Relaxed crystal structures

GaAl3Sb4 (P-43m), relaxed in HSEsol:
{"group": "P-43m", "cell": {"a": 6.117}, "sites": [["Ga", "1a", 0, 0, 0], ["Al", "3c", 0, 0.5, 0.5], ["Sb", "4e", 0.2493, 0.2493, 0.2493]]}

GaAl3As4 (P-43m), relaxed in HSEsol:
{"group": "P-43m", "cell": {"a": 5.644}, "sites": [["Ga", "1a", 0, 0, 0], ["Al", "3c", 0, 0.5, 0.5], ["As", "4e", 0.2501, 0.2501, 0.2501]]}

InAl3Sb4 (P-43m), relaxed in HSEsol:
{"group": "P-43m", "cell": {"a": 6.211}, "sites": [["In", "1a", 0, 0, 0], ["Al", "3c", 0, 0.5, 0.5], ["Sb", "4e", 0.2578, 0.2578, 0.2578]]}

In3GaSb4 (P-43m), relaxed in HSEsol:
{"group": "P-43m", "cell": {"a": 6.375}, "sites": [["Ga", "1a", 0, 0, 0], ["In", "3c", 0, 0.5, 0.5], ["Sb", "4e", 0.2413, 0.2413, 0.2413]]}

InAl3As4 (P-43m), relaxed in HSEsol:
{"group": "P-43m", "cell": {"a": 5.742}, "sites": [["In", "1a", 0, 0, 0], ["Al", "3c", 0, 0.5, 0.5], ["As", "4e", 0.26, 0.26, 0.26]]}

AlAs (F-43m), relaxed in HSEsol:
{"group": "F-43m", "cell": {"a": 5.651}, "sites": [["Al", "4a", 0, 0, 0], ["As", "4c", 0.25, 0.25, 0.25]]}

InAs (F-43m), relaxed in HSEsol:
{"group": "F-43m", "cell": {"a": 6.046}, "sites": [["In", "4a", 0, 0, 0], ["As", "4c", 0.25, 0.25, 0.25]]}
